Relaxed structures from a DFT study of a Si dangling bond (backed by two Si and one O) near the interface of HfO2/nitrided SiO2 on Si(001)

They can include metastable forms and reference structures, such as a clean host or a free molecule. Learned potentials proposed many of the starting structures, and made any amorphous part.

A periodic cell (H7Hf66N16O244Si248, charge +1), relaxed in HSE06:
581
Lattice="10.8885 10.8885 0 -10.8885 10.8885 0 0.129 1.8907 38.3862" pbc="T T T"
O 0.235 6.119 0.023
O 2.224 8.256 0.05
O 2.254 19.169 0.05
O 0.218 16.984 0.139
Si 1.729 13.102 0.245
Si 1.682 2.24 0.266
Si -3.851 7.466 0.337
Si 7.012 7.509 0.308
Si -1.725 9.764 0.33
Si 9.163 9.784 0.328
Si -4.357 12.134 0.303
Si 6.539 12.142 0.297
Si -0.921 4.991 0.37
Si -6.175 10.554 0.442
Si 4.724 10.559 0.43
Si 3.865 4.432 0.527
Si 3.885 15.324 0.525
Si 1.223 7.172 0.816
Si -0.816 15.975 0.857
Si 1.277 18.111 0.853
Si 2.833 11.445 1.544
Si -8.065 11.463 1.537
Si -5.344 14.013 1.526
Si 5.567 14.025 1.527
Si 0.074 3.276 1.653
Si -2.64 5.962 1.663
Si -5.388 8.69 1.66
Si 5.488 8.697 1.667
Si 0.117 14.048 1.71
Si -2.748 16.892 1.723
Si -0.119 8.751 1.781
Si -2.759 11.294 1.778
Si 8.141 11.316 1.78
Si -0.108 19.671 1.783
Si 2.736 5.868 1.982
Si 2.768 16.765 1.992
Si -4.012 4.543 2.942
Si 1.414 10.103 2.949
Si -1.312 1.88 2.976
Si -9.459 10.126 2.963
Si -1.347 12.726 3.016
Si -6.759 12.771 3.013
Si 4.141 12.775 2.999
Si -4.056 15.398 2.977
Si -1.412 7.338 3.139
Si 4.148 7.348 3.083
Si -6.719 7.364 3.101
Si 6.818 9.96 3.149
Si 1.341 4.51 3.224
Si -4.075 9.948 3.162
Si 1.357 15.426 3.239
Si -1.388 18.251 3.15
Si 0.069 0.551 4.367
Si -2.677 3.223 4.364
Si -5.342 5.938 4.371
Si 5.522 5.942 4.383
Si -8.145 8.728 4.38
Si 2.74 8.723 4.375
Si -5.452 11.383 4.408
Si 0.074 11.414 4.379
Si 5.439 11.387 4.407
Si -2.685 14.107 4.387
Si 2.787 3.183 4.469
Si -0.016 5.961 4.464
Si -2.72 8.651 4.53
Si 8.157 8.665 4.536
Si 2.799 14.059 4.471
Si -0.019 16.854 4.483
Si 1.395 7.337 5.747
Si 9.596 10.06 5.746
Si -4.063 12.743 5.737
Si 6.835 12.753 5.723
Si 4.152 15.496 5.743
Si 1.404 1.848 5.812
Si -1.362 4.579 5.794
Si 4.141 4.598 5.754
Si -4.055 7.275 5.842
Si 6.829 7.272 5.84
Si -6.8 10.049 5.793
Si -1.302 10.047 5.756
Si 4.087 10.047 5.784
Si 1.401 12.733 5.81
Si -1.367 15.465 5.805
Si 1.403 18.234 5.755
Si 0.031 3.232 7.142
Si 2.77 5.967 7.094
Si -5.434 8.673 7.145
Si 0.031 8.676 7.118
Si 5.452 8.676 7.143
Si -2.687 11.399 7.096
Si 8.199 11.402 7.089
Si -5.403 14.114 7.112
Si 0.034 14.119 7.145
Si 5.488 14.111 7.104
Si 2.776 16.853 7.092
Si 0.029 19.572 7.117
Si -2.687 5.931 7.187
Si -8.145 11.382 7.181
Si 2.747 11.38 7.178
Si -2.691 16.824 7.192
Si -1.355 1.86 8.473
Si -4.076 4.577 8.494
Si 1.414 4.614 8.47
Si -6.779 7.301 8.492
Si -1.291 7.303 8.51
Si 4.108 7.301 8.49
Si -9.522 10.014 8.499
Si -4.038 10.046 8.479
Si 1.366 10.012 8.496
Si 6.85 10.049 8.475
Si -1.356 12.748 8.477
Si -6.771 12.777 8.498
Si 4.12 12.778 8.494
Si -4.076 15.464 8.499
Si 1.417 15.503 8.47
Si -1.29 18.196 8.51
Si -2.698 3.242 9.828
Si 2.711 8.626 9.823
Si -2.685 8.659 9.832
Si 8.201 8.662 9.832
Si -5.398 11.422 9.849
Si 0.005 11.387 9.828
Si 5.491 11.423 9.847
Si 10.891 11.388 9.828
Si -2.695 14.133 9.832
Si 2.709 19.513 9.824
Si 2.76 3.269 9.857
Si 5.458 5.931 9.859
Si 0.098 5.958 9.886
Si 2.763 14.156 9.856
Si 0.099 16.848 9.884
Si 5.459 16.817 9.858
Si 1.346 1.906 11.146
Si -6.82 10.008 11.094
Si 4.069 10.008 11.093
Si 1.347 12.794 11.146
Si -1.3 4.572 11.171
Si -4.029 7.268 11.179
Si -1.309 9.992 11.195
Si -4.075 12.849 11.22
Si 6.813 12.849 11.219
Si -1.298 15.463 11.173
Si -4.029 18.157 11.18
Si -1.31 20.881 11.196
Si 4.085 4.634 11.277
Si 1.478 7.272 11.312
Si 4.086 15.522 11.277
Si 1.478 18.16 11.313
Si -5.516 8.588 12.419
Si 5.372 8.589 12.419
Si -8.179 11.395 12.405
Si -2.674 11.438 12.435
Si 2.71 11.395 12.405
Si 8.213 11.438 12.435
Si -2.617 5.925 12.548
Si -2.616 16.815 12.548
Si 0.033 3.249 12.583
Si 0.074 8.635 12.591
Si 0.035 14.138 12.583
Si 0.073 19.524 12.591
Si -5.437 14.22 12.653
Si 5.452 14.219 12.654
Si 2.837 5.955 12.809
Si 2.838 16.843 12.81
Si -4.176 10.085 13.534
Si 6.712 10.085 13.535
Si -6.908 12.769 13.793
Si 3.98 12.769 13.794
Si 1.438 10.048 13.852
Si -1.342 12.702 13.875
Si 9.546 12.702 13.876
Si 1.438 20.937 13.852
Si -1.243 7.258 13.97
Si -4.013 15.593 14.028
Si 6.875 15.593 14.029
Si -1.243 18.147 13.971
Si 1.365 4.569 14.084
Si 1.365 15.458 14.086
Si -6.574 7.329 14.17
Si 4.315 7.329 14.17
Si -3.053 8.493 14.696
Si -3.053 19.383 14.697
Si -5.692 11.174 14.928
Si 5.196 11.174 14.929
Si -2.521 3.344 15.195
Si -7.855 9.006 15.219
Si 3.033 9.006 15.219
Si -10.679 11.519 15.196
Si 0.21 11.519 15.196
Si -2.521 14.232 15.194
Si -4.403 6.716 15.32
Si -8.47 13.725 15.281
Si 2.419 13.725 15.282
Si -4.403 17.605 15.321
Si -0.292 5.597 15.48
Si -0.292 16.486 15.481
O -1.381 4.414 15.575
O -6.733 10.128 15.614
O 4.155 10.128 15.616
O -1.38 15.303 15.575
O -9.608 12.625 15.766
O 1.28 12.625 15.767
H -2.878 9.138 16.002
H 8.009 9.14 16.003
O -4.926 11.93 16.108
O 5.963 11.93 16.11
O -0.529 10.715 16.409
O -0.528 21.603 16.41
H -7.779 14.22 16.491
H 3.109 14.219 16.493
O 2.281 8.583 16.6
O -3.047 13.635 16.614
O 7.841 13.635 16.615
O 2.281 19.473 16.6
O -3.647 6.743 16.859
O -3.647 17.631 16.86
O -0.09 5.868 17.086
O -0.091 16.756 17.087
Si -3.893 12.401 17.221
Si 6.996 12.401 17.222
O -2.909 11.166 17.539
O 7.98 11.166 17.54
Si -1.498 10.388 17.654
Si 9.392 10.387 17.655
O 2.279 6.288 17.805
O -6.436 7.817 17.815
O 4.453 7.817 17.814
O -1.668 8.754 17.789
O 2.278 17.177 17.805
O -1.668 19.642 17.789
Si 2.824 7.796 17.92
Si 2.823 18.686 17.92
Si -2.937 7.735 17.99
Si -2.936 18.624 17.99
Si 0.874 5.697 18.385
O -4.825 12.902 18.436
O 6.064 12.901 18.437
Si 0.874 16.586 18.385
O -4.092 8.76 18.452
O 6.797 8.76 18.452
O 1.414 4.173 18.764
O -6.679 14.832 18.846
O 4.211 14.832 18.846
O 1.415 15.062 18.763
O -0.815 11.026 18.98
O 10.073 11.025 18.982
Si -5.478 8.227 19.056
Si 5.411 8.227 19.056
O -2.617 6.731 19.265
Si -5.254 14.185 19.295
Si 5.635 14.185 19.296
O -2.617 17.62 19.265
N 2.392 8.349 19.433
N 2.391 19.238 19.434
Si 2.796 4.229 19.636
Si 2.797 15.118 19.635
N -4.005 15.226 19.586
N 6.884 15.226 19.586
O 0.261 6.403 19.719
O 0.261 17.291 19.72
O -8.163 11.084 19.842
O 2.726 11.084 19.841
O -5.168 6.888 19.927
O 5.721 6.889 19.927
O -6.069 9.419 19.953
O 4.819 9.42 19.952
Si -3.867 5.932 20.053
Si -3.867 16.82 20.053
Si -7.668 9.585 20.215
Si 3.22 9.585 20.214
Si -1.31 11.758 20.322
Si 9.58 11.757 20.324
O -2.498 12.799 20.307
O 8.391 12.798 20.309
O 2.792 5.541 20.542
O 2.794 16.43 20.541
O -8.054 13.802 20.67
O 2.835 13.803 20.67
O 0.077 1.687 20.902
O 0.077 12.575 20.901
O -5.423 13.578 20.904
O 5.466 13.579 20.904
O -1.104 4.228 21.1
O -1.104 15.116 21.1
Hf 1.807 7.285 21.18
Hf 1.808 18.172 21.181
O -1.483 10.591 21.412
O 9.409 10.591 21.414
Hf -3.147 14.432 21.435
Hf 7.742 14.432 21.436
Hf -1.139 6.338 21.5
Hf -1.138 17.225 21.5
O -0.114 8.26 21.593
Hf -8.958 11.517 21.58
Hf 1.93 11.517 21.579
O -0.113 19.147 21.594
N -3.299 5.711 21.655
Si -6.82 13.66 21.727
Si 4.069 13.66 21.727
N -3.298 16.6 21.655
N -8.204 9.438 21.848
N 2.684 9.438 21.847
Si -0.288 3.031 21.87
Si -0.288 13.919 21.869
O -2.548 8.215 21.963
O -2.548 19.104 21.965
Si -1.3 9.203 22.174
Si -1.299 20.091 22.176
O 0.653 5.89 22.294
O 0.653 16.777 22.295
O -7.299 12.298 22.482
O 3.589 12.298 22.48
O 1.064 3.33 22.63
O 1.064 14.218 22.63
O -1.561 13.392 22.728
O 9.328 13.393 22.729
O 2.984 6.753 22.849
O -6.811 14.869 22.799
O 4.077 14.869 22.8
O 2.984 17.64 22.85
O -5.408 8.162 23.041
O 5.481 8.163 23.042
Hf -3.769 7.148 23.245
Hf -3.768 18.036 23.245
Hf 2.15 4.953 23.407
O -3.88 14.3 23.383
O 7.009 14.3 23.384
Hf 2.149 15.84 23.408
O -9.519 11.306 23.505
O 1.369 11.306 23.503
O -1.665 6.337 23.646
O -1.665 17.224 23.646
Hf -7.241 8.531 23.664
Hf 3.647 8.532 23.663
O -1.185 9.597 23.747
O -1.183 20.484 23.749
O 1.458 8.373 24.308
O 1.459 19.26 24.31
Hf -2.527 13.193 24.534
Hf 8.363 13.192 24.535
Hf -5.539 15.017 24.542
Hf 5.35 15.017 24.542
Hf -7.815 12.159 24.585
Hf 3.074 12.159 24.583
O -5.948 13.006 24.626
O 4.942 13.006 24.625
O -4.505 5.886 24.756
O -3.78 11.573 24.758
O 7.109 11.572 24.758
O -4.504 16.774 24.756
Hf 0.57 9.994 24.944
Hf 0.572 20.883 24.945
O 1.082 5.653 24.974
O -7.295 10.276 25.032
O 3.594 10.277 25.031
O 1.083 16.54 24.976
O 3.607 4.915 25.133
O -3.387 8.298 25.054
O -1.072 11.835 25.075
O 9.817 11.835 25.076
O -8.838 13.9 25.054
O 2.052 13.9 25.052
O 3.607 15.803 25.135
O -3.385 19.185 25.054
O -0.982 3.659 25.182
O -0.981 14.547 25.18
Hf -0.95 5.648 25.333
Hf -2.573 10.099 25.343
Hf 8.317 10.099 25.344
Hf -0.949 16.536 25.334
O 3.744 7.647 25.494
O 3.745 18.534 25.495
Hf 0.333 2.292 25.958
Hf 1.948 7.234 25.999
O -9.389 11.501 26.008
O 1.5 11.501 26.005
Hf 0.333 13.18 25.956
Hf 1.95 18.121 26
O -0.938 9.473 26.282
O -0.936 20.364 26.285
O -3.181 13.481 26.424
O 7.709 13.478 26.426
Hf -3.979 6.867 26.535
Hf -5.111 12.309 26.471
Hf 5.779 12.308 26.47
Hf -3.977 17.754 26.535
O -2.397 5.761 26.622
O -5.56 14.489 26.615
O 5.331 14.488 26.614
O -2.396 16.646 26.622
O -7.23 12.502 26.695
O 3.659 12.502 26.694
O 1.438 9.071 26.752
Hf -7.67 14.671 26.835
Hf 3.22 14.669 26.835
O 1.44 19.958 26.754
O -0.015 6.693 27.04
O -0.014 17.582 27.042
Hf -7.821 10.399 27.196
Hf 3.067 10.398 27.192
O -5.306 8.195 27.344
O 5.583 8.192 27.342
O -3.188 10.901 27.276
O 7.701 10.898 27.275
O 1.397 3.242 27.588
O 2.618 5.936 27.628
O -5.788 10.64 27.554
O 5.1 10.638 27.551
O -0.654 12.7 27.619
O 10.235 12.697 27.622
O 1.398 14.131 27.587
O 2.618 16.828 27.633
O -5.038 16.659 27.929
O 5.849 16.66 27.93
O -2.794 8.226 27.994
Hf -0.802 8.486 27.985
O -2.791 19.113 27.994
Hf -0.799 19.375 27.987
Hf -2.595 12.724 28.245
Hf 8.294 12.72 28.248
O -4.667 12.849 28.417
O 6.221 12.847 28.416
Hf -4.318 9.559 28.536
Hf 6.57 9.556 28.534
Hf 4.397 7.173 28.63
O 3.089 8.792 28.639
Hf 4.396 18.064 28.631
O 3.09 19.685 28.646
O -8.965 11.223 28.673
O 1.921 11.224 28.668
O -7.008 14.711 28.837
O 3.882 14.712 28.836
Hf -4.959 14.806 28.803
Hf 5.933 14.805 28.8
Hf 0.896 5.731 28.855
Hf 0.896 16.62 28.857
Hf -10.162 12.859 29.186
Hf 0.726 12.859 29.183
O 0.554 7.668 29.346
O -0.573 10.016 29.261
O -2.969 14.494 29.338
O 7.921 14.492 29.334
O 0.556 18.557 29.349
O -0.57 20.901 29.268
O -0.186 4.08 29.528
O -0.185 14.965 29.529
O -5.264 8.308 29.84
O 5.624 8.305 29.839
Hf 1.521 9.588 29.927
Hf 1.525 20.477 29.935
O -1.367 12.587 29.957
O 9.523 12.587 29.96
O 2.065 5.675 30.345
O 4.644 6.049 30.342
O -3.512 10.474 30.289
O 7.378 10.473 30.283
O 2.061 16.559 30.349
O 4.639 16.942 30.344
O -8.903 13.759 30.601
O 1.99 13.756 30.599
Hf -7.472 15.262 30.79
Hf 3.418 15.262 30.788
Hf -1.588 3.679 30.904
O 0.828 11.61 30.934
O -5.388 14.453 30.888
O 5.505 14.457 30.887
Hf -1.588 14.565 30.905
O 0.831 22.497 30.935
O -2.066 5.577 31.162
O -7.9 9.779 31.201
O 2.991 9.788 31.184
Hf -1.177 10.923 31.192
O -2.055 16.468 31.168
Hf -1.173 21.81 31.195
O 0.152 9.271 31.638
Hf -5.393 7.463 31.727
Hf 5.497 7.458 31.727
O 0.156 20.161 31.653
Si -4.187 10.659 31.858
Si 6.703 10.657 31.85
N -5.349 11.938 32.064
N 5.543 11.939 32.052
Si 6.023 13.539 32.145
Si -4.869 13.54 32.15
O -3.192 13.657 32.307
O 7.7 13.655 32.304
O 0.158 4.123 32.354
N -5.171 9.378 32.386
N 5.717 9.377 32.379
Hf -9.714 13.157 32.381
Hf 1.177 13.156 32.377
O 0.168 15.013 32.357
Si -2.41 6.38 32.524
Si -2.405 17.268 32.529
O 0.544 6.684 32.631
O -1.773 7.889 32.563
Hf 4.003 10.46 32.641
N -0.802 12.662 32.55
N 10.089 12.653 32.559
O 0.55 17.576 32.645
O -1.768 18.777 32.58
O -3.985 6.483 32.651
Si -0.179 8.14 32.731
Hf -6.887 10.456 32.656
N -2.721 10.984 32.665
N 8.166 10.98 32.661
O -3.98 17.372 32.651
Si -0.174 19.031 32.748
O -7.817 14.746 32.811
O 3.075 14.749 32.809
O 4.018 6.964 32.903
O 4.015 17.865 32.905
Si -2.313 12.499 33.275
Si 8.574 12.493 33.274
Si -0.003 5.354 33.386
Si 0.001 16.242 33.388
O -8.31 12.047 33.481
O 2.579 12.05 33.485
O -5.339 14.308 33.502
O 5.55 14.297 33.501
O -1.596 5.571 33.692
O -1.592 16.455 33.697
O 2.958 9.505 34.042
Si -6.767 14.758 34.072
Si 4.125 14.759 34.069
O 2.954 20.401 34.074
O 0.343 8.685 34.156
O 0.345 19.571 34.179
Si 3.975 6.796 34.494
Si 3.983 17.686 34.495
O 0.716 5.04 34.807
Si 1.835 8.636 34.78
O 0.715 15.924 34.814
Si 1.837 19.514 34.801
O -2.587 12.802 34.868
O 8.289 12.79 34.865
O -9.866 13.392 34.878
O 1.017 13.383 34.887
O -6.645 16.14 34.862
O 4.258 16.142 34.855
O 2.486 7.172 35.009
Si -8.409 12.63 35.005
Si 2.482 12.63 35.01
O 2.49 18.048 35.011
O -5.745 7.68 35.24
O 5.139 7.677 35.238
O -7.24 13.699 35.21
O 3.64 13.711 35.211
Si 0.44 3.781 35.778
Si 0.438 14.662 35.778
O -1.146 3.71 36.008
O -1.144 14.607 36.038
O 1.606 9.248 36.248
O -8.369 11.639 36.237
O 2.54 11.653 36.252
Si -2.211 13.417 36.33
Si 8.676 13.419 36.318
O 1.621 20.096 36.289
Si -5.73 8.336 36.708
Si 5.145 8.33 36.706
O -6.622 9.691 36.679
O 4.249 9.68 36.687
Si -8.141 10.183 36.875
Si 2.731 10.185 36.883
O 1.214 3.722 37.179
O -3.5 13.986 37.166
O 7.389 13.986 37.159
O 1.221 14.613 37.178
O -4.287 8.73 37.312
O 6.597 8.744 37.298
O -1.346 12.391 37.268
O 9.541 12.393 37.261
H -6.293 12.101 37.413
H 4.604 12.095 37.406
H -1.306 6.365 37.463
O 4.528 7.232 37.694
O 4.503 18.135 37.687
O 2.923 5.265 38.291
O -2.624 10.472 38.281
O 8.287 10.466 38.282
O 2.924 16.165 38.297
